Relaxed point defects in BiZn2Li3O6 (Fddd)

Each is one defect in a periodic cell, named by the atoms that it adds and removes. Nearby atoms may have rearranged, and its site needn't be the most stable one. Unless it was free, the lattice is the bulk crystal's, which may come from another functional.

One O vacancy (Bi8Li24O47Zn16), relaxed in r2SCAN+rVV10:
95
Lattice="0 -4.3351 -9.1194 6.0265 -8.6702 0 0 -21.6755 -9.1194" pbc="T T T"
Bi 3.772 -29.259 -15.971
O 3.779 -27.164 -15.955
Bi 0.744 -24.61 -15.964
O 5.249 -29.415 -14.494
Zn 2.204 -27.012 -14.534
O 5.299 -24.868 -14.468
O 2.269 -20.525 -14.471
O 2.27 -24.956 -14.363
Li 5.22 -27.013 -14.321
Li 2.395 -22.878 -14.118
Li 0.745 -20.653 -13.074
Li 3.745 -24.942 -13.033
O 0.665 -22.802 -12.96
O 3.731 -27.155 -12.911
O 3.81 -22.692 -12.874
Zn 3.775 -20.575 -12.891
O 0.758 -18.359 -12.907
Zn 0.744 -16.253 -12.884
Li 5.248 -27.116 -11.471
O 5.277 -29.332 -11.434
O 2.242 -24.986 -11.382
O 5.267 -24.848 -11.401
Bi 5.29 -22.76 -11.391
O 5.274 -20.668 -11.406
O 2.251 -20.515 -11.429
Bi 2.237 -18.432 -11.419
Li 5.262 -18.407 -11.428
O 2.25 -16.344 -11.399
Li 2.261 -14.088 -11.386
Li 2.271 -22.764 -11.327
O 3.797 -18.345 -9.972
O 3.713 -27.022 -9.935
Zn 3.751 -24.91 -9.917
O 3.81 -22.805 -9.896
O 0.739 -22.713 -9.909
Zn 0.765 -20.6 -9.876
O 0.819 -18.477 -9.852
Zn 3.772 -16.235 -9.922
O 3.791 -14.152 -9.892
O 0.732 -14.022 -9.893
Zn 0.753 -11.904 -9.926
O 0.794 -9.798 -9.9
Li 3.771 -20.638 -9.789
Li 3.767 -11.935 -9.78
Li 0.778 -7.525 -9.771
Li 0.747 -16.318 -9.72
Li 5.117 -27.22 -8.684
Li 5.36 -18.384 -8.542
Li 2.3 -14.002 -8.499
Li 2.254 -22.585 -8.4
O 5.323 -20.627 -8.351
O 2.327 -20.529 -8.432
Zn 2.491 -18.517 -8.446
O 5.247 -11.953 -8.448
O 5.248 -24.858 -8.344
Zn 5.262 -22.738 -8.338
O 2.272 -16.419 -8.323
O 5.234 -16.19 -8.32
Zn 5.311 -14.009 -8.274
O 2.221 -11.861 -8.339
Zn 2.263 -9.758 -8.348
O 2.292 -7.659 -8.333
O 3.739 -14.16 -6.855
Li 3.785 -11.936 -6.87
O 3.837 -9.692 -6.899
Li 3.734 -20.609 -6.818
O 3.684 -18.363 -6.788
Bi 3.747 -16.254 -6.838
Li 0.746 -16.002 -6.839
O 0.745 -14.008 -6.842
Bi 0.747 -11.908 -6.845
O 0.747 -9.81 -6.843
Li 0.747 -7.7 -6.848
O 0.747 -5.069 -6.848
Zn 2.259 -14.069 -5.352
O 2.287 -7.516 -5.364
Zn 5.255 -18.432 -5.347
O 5.225 -16.334 -5.349
Li 5.262 -13.91 -5.278
O 2.197 -11.96 -5.338
O 5.192 -11.858 -5.262
Zn 5.034 -9.841 -5.237
Li 2.167 -9.721 -5.152
Li 3.755 -11.965 -3.896
Li 0.713 -7.515 -3.935
O 3.709 -14.136 -3.8
O 0.707 -9.811 -3.79
Zn 3.741 -7.564 -3.768
O 0.757 -5.373 -3.79
Zn 0.723 -3.247 -3.811
O 3.72 -9.67 -3.718
O 5.277 -11.822 -2.269
Bi 5.274 -9.737 -2.26
O 2.247 -7.486 -2.281
Bi 2.239 -5.395 -2.31
